Relaxed structures from a DFT study of CH3CH(CH3)NCHCHNC(CH2)CH3 adsorbed on Al/Co-terminated CoAl(110)

They can include metastable forms and reference structures, such as a clean host or a free molecule. Learned potentials proposed many of the starting structures, and made any amorphous part.

A slab (Al56C8Co56H14N2), relaxed in rev-vdW-DF2 with the first 56 atoms held:
136
Lattice="13.9062 0 0 -4.6354 11.472 0 0 0 25" pbc="T T F"
Al 0 0 6
Al 6.953 0 6
Co 4.635 0.819 6
Co 11.589 0.819 6
Al 2.318 1.639 6
Al 9.271 1.639 6
Co 0 2.458 6
Co 6.953 2.458 6
Al 4.635 3.278 6
Al 11.589 3.278 6
Co 2.318 4.097 6
Co 9.271 4.097 6
Al 0 4.917 6
Al 6.953 4.917 6
Co -2.318 5.736 6
Co 4.635 5.736 6
Al 2.318 6.555 6
Al 9.271 6.555 6
Co 0 7.375 6
Co 6.953 7.375 6
Al -2.318 8.194 6
Al 4.635 8.194 6
Co 2.318 9.014 6
Co 9.271 9.014 6
Al 0 9.833 6
Al 6.953 9.833 6
Co -2.318 10.653 6
Co 4.635 10.653 6
Al 3.477 0 8.007
Al 10.43 0 8.007
Co 1.159 0.819 8.007
Co 8.112 0.819 8.007
Al 5.794 1.639 8.007
Al 12.747 1.639 8.007
Co 3.477 2.458 8.007
Co 10.43 2.458 8.007
Al 1.159 3.278 8.007
Al 8.112 3.278 8.007
Co -1.159 4.097 8.007
Co 5.794 4.097 8.007
Al 3.477 4.917 8.007
Al 10.43 4.917 8.007
Co 1.159 5.736 8.007
Co 8.112 5.736 8.007
Al -1.159 6.555 8.007
Al 5.794 6.555 8.007
Co 3.477 7.375 8.007
Co 10.43 7.375 8.007
Al 1.159 8.194 8.007
Al 8.112 8.194 8.007
Co -1.159 9.014 8.007
Co 5.794 9.014 8.007
Al -3.477 9.833 8.007
Al 3.477 9.833 8.007
Co 1.159 10.653 8.007
Co 8.112 10.653 8.007
Co 4.633 0.815 9.993
Co 11.596 0.837 10.007
Al 2.317 1.637 10.014
Al 9.253 1.64 10.046
Co 0.001 2.458 9.995
Co 6.966 2.453 10.026
Al 4.631 3.276 10.008
Al 11.589 3.286 10.023
Co 2.317 4.091 9.994
Co 9.269 4.082 10.012
Al 0.007 4.916 10.013
Al 6.947 4.919 10.002
Co -2.3 5.739 9.982
Co 4.631 5.739 9.993
Al 2.32 6.549 10.012
Al 9.285 6.551 9.992
Co 0.003 7.374 9.99
Co 6.951 7.385 9.991
Al -2.31 8.198 10.005
Al 4.649 8.187 10.035
Co 2.309 8.999 9.975
Co 9.269 9.023 9.999
Al -0.007 9.83 10.011
Al 6.953 9.83 10.017
Co -2.32 10.656 9.992
Co 4.636 10.651 10.039
Al -4.636 11.47 10.03
Al 2.299 11.465 10.004
Co 1.169 0.818 11.941
Co 3.473 2.451 11.941
Co -1.146 4.112 11.941
Co 5.781 4.094 11.924
Co 1.171 5.733 11.938
Co 8.119 5.742 11.897
Co 3.473 7.35 11.945
Co 10.457 7.388 11.924
Co -1.159 9.007 11.938
Co 1.137 10.629 11.933
Al 10.485 0.08 12.019
Co 8.051 0.737 12.031
Co 10.386 2.449 12.017
Al 3.456 9.767 12.006
Co 8.096 10.589 12.017
Al 5.776 1.648 12.096
Al 12.759 1.651 12.094
Al 1.166 3.28 12.133
Al 3.477 4.9 12.137
Al 10.447 4.967 12.052
Al 5.807 6.539 12.109
Al -1.143 6.562 12.131
Al 8.165 8.114 12.062
Al 1.15 8.177 12.128
Co 5.883 9.01 12.087
Al -3.458 9.823 12.114
Al -1.156 11.466 12.127
Al 8.074 3.356 12.184
N 9.208 2.597 13.639
C 7.153 9.545 13.642
H 7.802 10.529 13.718
N 5.366 11.126 13.831
C 8.324 1.488 13.876
C 8.708 0.099 14.003
C 5.767 9.815 14.053
H 7.648 8.799 14.288
H 7.437 1.734 14.479
H 10.155 4.25 14.459
H 3.377 10.955 14.59
C 9.672 3.335 14.856
H 11.575 2.297 14.973
H 4.057 8.89 15.037
H 7.743 4.305 15.167
H 5.58 8.006 15.205
C 5.142 9.012 15.166
C 10.721 2.538 15.624
C 8.515 3.779 15.752
H 10.299 1.595 16.003
H 5.319 9.516 16.135
H 8.046 2.93 16.273
H 11.087 3.121 16.482
H 8.894 4.468 16.52

A slab (Al56C8Co56H14N2), relaxed in rev-vdW-DF2 with the first 56 atoms held:
136
Lattice="13.9062 0 0 -4.6354 11.472 0 0 0 25" pbc="T T F"
Al 0 0 6
Al 6.953 0 6
Co 4.635 0.819 6
Co 11.589 0.819 6
Al 2.318 1.639 6
Al 9.271 1.639 6
Co 0 2.458 6
Co 6.953 2.458 6
Al 4.635 3.278 6
Al 11.589 3.278 6
Co 2.318 4.097 6
Co 9.271 4.097 6
Al 0 4.917 6
Al 6.953 4.917 6
Co -2.318 5.736 6
Co 4.635 5.736 6
Al 2.318 6.555 6
Al 9.271 6.555 6
Co 0 7.375 6
Co 6.953 7.375 6
Al -2.318 8.194 6
Al 4.635 8.194 6
Co 2.318 9.014 6
Co 9.271 9.014 6
Al 0 9.833 6
Al 6.953 9.833 6
Co -2.318 10.653 6
Co 4.635 10.653 6
Al 3.477 0 8.007
Al 10.43 0 8.007
Co 1.159 0.819 8.007
Co 8.112 0.819 8.007
Al 5.794 1.639 8.007
Al 12.747 1.639 8.007
Co 3.477 2.458 8.007
Co 10.43 2.458 8.007
Al 1.159 3.278 8.007
Al 8.112 3.278 8.007
Co -1.159 4.097 8.007
Co 5.794 4.097 8.007
Al 3.477 4.917 8.007
Al 10.43 4.917 8.007
Co 1.159 5.736 8.007
Co 8.112 5.736 8.007
Al -1.159 6.555 8.007
Al 5.794 6.555 8.007
Co 3.477 7.375 8.007
Co 10.43 7.375 8.007
Al 1.159 8.194 8.007
Al 8.112 8.194 8.007
Co -1.159 9.014 8.007
Co 5.794 9.014 8.007
Al -3.477 9.833 8.007
Al 3.477 9.833 8.007
Co 1.159 10.653 8.007
Co 8.112 10.653 8.007
Al 0.002 0.005 10.009
Co 4.634 0.822 10.039
Co 11.597 0.829 9.982
Al 9.279 1.636 10.022
Al 2.316 1.656 10.036
Co 0.002 2.46 9.994
Co 6.972 2.459 10.006
Al 4.631 3.28 10.017
Al 11.589 3.281 10.013
Co 2.317 4.096 9.994
Co 9.27 4.096 9.994
Al -0.007 4.918 10.007
Al 6.949 4.918 10.03
Co 4.64 5.726 9.997
Co 11.584 5.733 9.993
Al 2.307 6.567 10
Al 9.269 6.554 10.013
Co -0.011 7.378 9.992
Co 6.96 7.371 9.989
Al -2.328 8.188 10.012
Al 4.645 8.191 10.004
Co 2.321 9.035 10.025
Co 9.271 9.016 9.99
Al -0.012 9.818 10.004
Al 6.963 9.836 10
Co -2.332 10.65 9.975
Co 4.629 10.653 10.014
Al 2.315 11.456 10.046
Co 1.143 0.823 11.945
Co 10.444 2.463 11.939
Co -1.162 4.106 11.938
Co 1.126 5.744 11.926
Co 8.114 5.748 11.941
Co 3.476 7.384 11.913
Co 10.418 7.368 11.94
Co -1.188 8.997 11.933
Co 5.834 9.017 11.915
Co 8.132 10.656 11.933
Co 8.09 0.783 12.016
Al 5.889 1.667 12.018
Co 5.725 4.105 12.019
Co 1.062 10.624 12.031
Al -1.225 11.471 12.005
Al 10.486 0.002 12.052
Al 12.752 1.65 12.128
Co 3.503 2.545 12.089
Al 1.148 3.295 12.115
Al 8.125 3.288 12.094
Al 10.431 4.921 12.132
Al 3.403 4.994 12.062
Al -1.176 6.555 12.139
Al 5.784 6.579 12.107
Al 1.165 8.176 12.095
Al 8.122 8.201 12.134
Al -3.489 9.822 12.132
Al 3.55 9.775 12.184
C 4.426 3.561 13.643
N 3.202 11.094 13.638
H 5.57 3.849 13.717
N 5.324 1.351 13.829
C 1.862 10.63 13.875
C 0.679 11.454 14.001
C 4.223 2.165 14.057
H 3.887 4.277 14.289
H 1.798 9.712 14.477
H 5.077 11.428 14.461
H -0.132 11.003 14.589
C 4.051 11.285 14.856
H 2.783 0.859 15.039
H 8.356 1.956 14.965
C 3.259 1.841 15.17
H 2.456 2.589 15.211
H 4.309 9.143 15.176
C 8.292 1.073 15.618
C 4.075 10.049 15.757
H 7.259 0.997 15.996
H 3.794 1.84 16.137
H 3.118 9.9 16.278
H 8.961 1.223 16.478
H 4.853 10.174 16.524

A slab (Al56C8Co56H14N2), relaxed in rev-vdW-DF2 with the first 56 atoms held:
136
Lattice="13.9062 0 0 -4.6354 11.472 0 0 0 25" pbc="T T F"
Al 0 0 6
Al 6.953 0 6
Co 4.635 0.819 6
Co 11.589 0.819 6
Al 2.318 1.639 6
Al 9.271 1.639 6
Co 0 2.458 6
Co 6.953 2.458 6
Al 4.635 3.278 6
Al 11.589 3.278 6
Co 2.318 4.097 6
Co 9.271 4.097 6
Al 0 4.917 6
Al 6.953 4.917 6
Co -2.318 5.736 6
Co 4.635 5.736 6
Al 2.318 6.555 6
Al 9.271 6.555 6
Co 0 7.375 6
Co 6.953 7.375 6
Al -2.318 8.194 6
Al 4.635 8.194 6
Co 2.318 9.014 6
Co 9.271 9.014 6
Al 0 9.833 6
Al 6.953 9.833 6
Co -2.318 10.653 6
Co 4.635 10.653 6
Al 3.477 0 8.007
Al 10.43 0 8.007
Co 1.159 0.819 8.007
Co 8.112 0.819 8.007
Al 5.794 1.639 8.007
Al 12.747 1.639 8.007
Co 3.477 2.458 8.007
Co 10.43 2.458 8.007
Al 1.159 3.278 8.007
Al 8.112 3.278 8.007
Co -1.159 4.097 8.007
Co 5.794 4.097 8.007
Al 3.477 4.917 8.007
Al 10.43 4.917 8.007
Co 1.159 5.736 8.007
Co 8.112 5.736 8.007
Al -1.159 6.555 8.007
Al 5.794 6.555 8.007
Co 3.477 7.375 8.007
Co 10.43 7.375 8.007
Al 1.159 8.194 8.007
Al 8.112 8.194 8.007
Co -1.159 9.014 8.007
Co 5.794 9.014 8.007
Al -3.477 9.833 8.007
Al 3.477 9.833 8.007
Co 1.159 10.653 8.007
Co 8.112 10.653 8.007
Al 6.951 0.007 10.027
Co 4.63 0.802 10.016
Co 11.589 0.813 9.994
Al 2.311 1.638 10.002
Al 9.279 1.637 10.014
Co -0.004 2.461 9.992
Co 6.972 2.462 9.978
Al 4.648 3.273 9.99
Al 11.591 3.271 10.011
Co 2.315 4.107 9.989
Co 9.275 4.096 9.989
Al 0.013 4.909 10.033
Al 6.962 4.922 10.001
Co 4.633 5.746 9.997
Co 11.579 5.721 9.973
Al 2.318 6.553 10.015
Al 9.263 6.552 10.01
Co 0.001 7.375 10.037
Co 6.95 7.379 9.992
Al -2.337 8.188 10.001
Al 4.635 8.192 10.031
Co 2.325 9.033 10.01
Co 9.268 9.01 9.993
Al 6.952 9.831 10.014
Co -2.303 10.647 10.028
Co 4.634 10.652 9.997
Al 9.269 11.47 10.01
Al -0.014 9.839 10.055
Co 1.155 0.814 11.928
Co 8.126 0.834 11.943
Co 3.48 2.454 11.897
Co 10.444 2.455 11.938
Co -1.163 4.073 11.944
Co 5.829 4.112 11.913
Co 8.11 5.728 11.938
Co 10.405 7.352 11.929
Co 5.804 9.013 11.942
Co 8.109 10.645 11.941
Al 5.814 1.687 12.029
Al -1.183 6.49 11.996
Co 3.458 7.31 12.017
Al 1.215 8.279 12.016
Co -1.221 8.934 12.021
Al 10.439 0.002 12.133
Al 12.753 1.622 12.137
Al 1.171 3.259 12.108
Al 8.133 3.285 12.126
Al 3.533 4.831 12.056
Al 10.419 4.9 12.128
Co 1.249 5.725 12.082
Al 5.811 6.546 12.113
Al 8.113 8.187 12.127
Al -3.495 9.844 12.095
Al 3.488 9.846 12.102
Co 1.114 10.658 12.052
Al 3.444 0.068 12.239
C 2.52 6.253 13.638
H 3.159 7.242 13.719
N -0.065 10.759 13.715
N 0.712 7.807 13.809
C -0.963 9.642 13.863
C 1.129 6.505 14.043
C -0.589 8.244 13.966
H 3.02 5.509 14.283
H 6.242 1.526 14.533
H -1.844 9.879 14.486
H 4.492 1.919 14.6
H -1.285 7.625 14.55
H -0.574 5.568 15.025
H 2.399 10.645 15.044
C 5.293 1.316 15.058
C 0.337 11.304 15.056
H 0.956 4.699 15.202
C 0.509 5.701 15.158
H 1.27 9.428 15.691
C 1.492 10.503 15.655
H -0.556 11.16 15.697
H 5.429 1.657 16.096
H 0.679 6.21 16.125
H 1.703 10.851 16.677

A slab (Al56C8Co56H14N2), relaxed in rev-vdW-DF2 with the first 56 atoms held:
136
Lattice="13.9062 0 0 -4.6354 11.472 0 0 0 25" pbc="T T F"
Al 0 0 6
Al 6.953 0 6
Co 4.635 0.819 6
Co 11.589 0.819 6
Al 2.318 1.639 6
Al 9.271 1.639 6
Co 0 2.458 6
Co 6.953 2.458 6
Al 4.635 3.278 6
Al 11.589 3.278 6
Co 2.318 4.097 6
Co 9.271 4.097 6
Al 0 4.917 6
Al 6.953 4.917 6
Co -2.318 5.736 6
Co 4.635 5.736 6
Al 2.318 6.555 6
Al 9.271 6.555 6
Co 0 7.375 6
Co 6.953 7.375 6
Al -2.318 8.194 6
Al 4.635 8.194 6
Co 2.318 9.014 6
Co 9.271 9.014 6
Al 0 9.833 6
Al 6.953 9.833 6
Co -2.318 10.653 6
Co 4.635 10.653 6
Al 3.477 0 8.007
Al 10.43 0 8.007
Co 1.159 0.819 8.007
Co 8.112 0.819 8.007
Al 5.794 1.639 8.007
Al 12.747 1.639 8.007
Co 3.477 2.458 8.007
Co 10.43 2.458 8.007
Al 1.159 3.278 8.007
Al 8.112 3.278 8.007
Co -1.159 4.097 8.007
Co 5.794 4.097 8.007
Al 3.477 4.917 8.007
Al 10.43 4.917 8.007
Co 1.159 5.736 8.007
Co 8.112 5.736 8.007
Al -1.159 6.555 8.007
Al 5.794 6.555 8.007
Co 3.477 7.375 8.007
Co 10.43 7.375 8.007
Al 1.159 8.194 8.007
Al 8.112 8.194 8.007
Co -1.159 9.014 8.007
Co 5.794 9.014 8.007
Al -3.477 9.833 8.007
Al 3.477 9.833 8.007
Co 1.159 10.653 8.007
Co 8.112 10.653 8.007
Al 0.012 0.014 9.996
Co 4.638 0.815 9.994
Co 11.594 0.832 9.984
Al 2.32 1.632 10.011
Al 9.273 1.628 10
Co 0.01 2.464 9.994
Co 6.934 2.464 10.007
Al 4.634 3.275 10.012
Al 11.596 3.277 10.006
Co 2.317 4.091 9.989
Co 9.26 4.111 9.993
Al -0.008 4.916 10.002
Al 6.932 4.908 10.037
Co 4.66 5.737 10.039
Co 11.578 5.754 10.002
Al 2.313 6.546 10.006
Al 9.267 6.561 10.024
Co -0.012 7.371 9.998
Al 4.644 8.194 10.028
Co 2.328 8.985 10.014
Co 9.276 9.016 9.986
Al -0.001 9.826 10.013
Al 6.962 9.86 9.98
Co -2.312 10.645 9.99
Co 4.635 10.652 9.984
Al 2.317 11.458 10.007
Co 6.957 7.358 10.056
Al -2.336 8.186 10.05
Co 1.159 0.823 11.937
Co 8.118 0.773 11.926
Co 3.475 2.438 11.926
Co 10.449 2.425 11.919
Co -1.134 4.098 11.936
Co 1.119 5.717 11.922
Co 3.443 7.357 11.949
Co -1.161 9.02 11.949
Co 5.842 9.104 11.894
Co 1.165 10.631 11.938
Co 8.135 10.724 11.908
Al 8.154 3.161 12.047
Al 3.445 4.916 12.024
Co 8.192 5.598 12.002
Al 8.122 8.346 12.049
Al 10.445 0.024 12.142
Al 5.81 1.588 12.115
Al 12.759 1.665 12.147
Al 1.163 3.264 12.138
Co 5.812 4.037 12.07
Al 10.489 4.828 12.061
Al -1.194 6.56 12.134
Co 10.302 7.305 12.062
Al 1.137 8.183 12.108
Al -3.47 9.85 12.099
Al 3.492 9.822 12.108
Al -1.156 11.468 12.129
Al 5.86 6.784 12.308
N 4.38 6.159 13.526
C 4.934 4.798 13.737
N 7.098 5.871 13.661
C 9.085 7.291 13.819
C 6.366 4.676 13.908
C 8.448 5.955 13.986
H 8.417 8.103 14.192
H 4.327 4.135 14.369
H 10.026 7.393 14.383
H 3.525 7.802 14.456
H 6.762 3.966 14.639
H 1.902 5.911 14.622
H 8.832 3.958 14.832
C 3.877 6.809 14.788
C 9.052 5.02 15.007
H 10.147 5.124 15.006
C 2.687 6.062 15.382
H 5.81 7.628 15.374
H 2.971 5.078 15.788
C 4.997 7.024 15.804
H 8.689 5.294 16.015
H 5.416 6.066 16.151
H 2.255 6.647 16.207
H 4.6 7.556 16.681
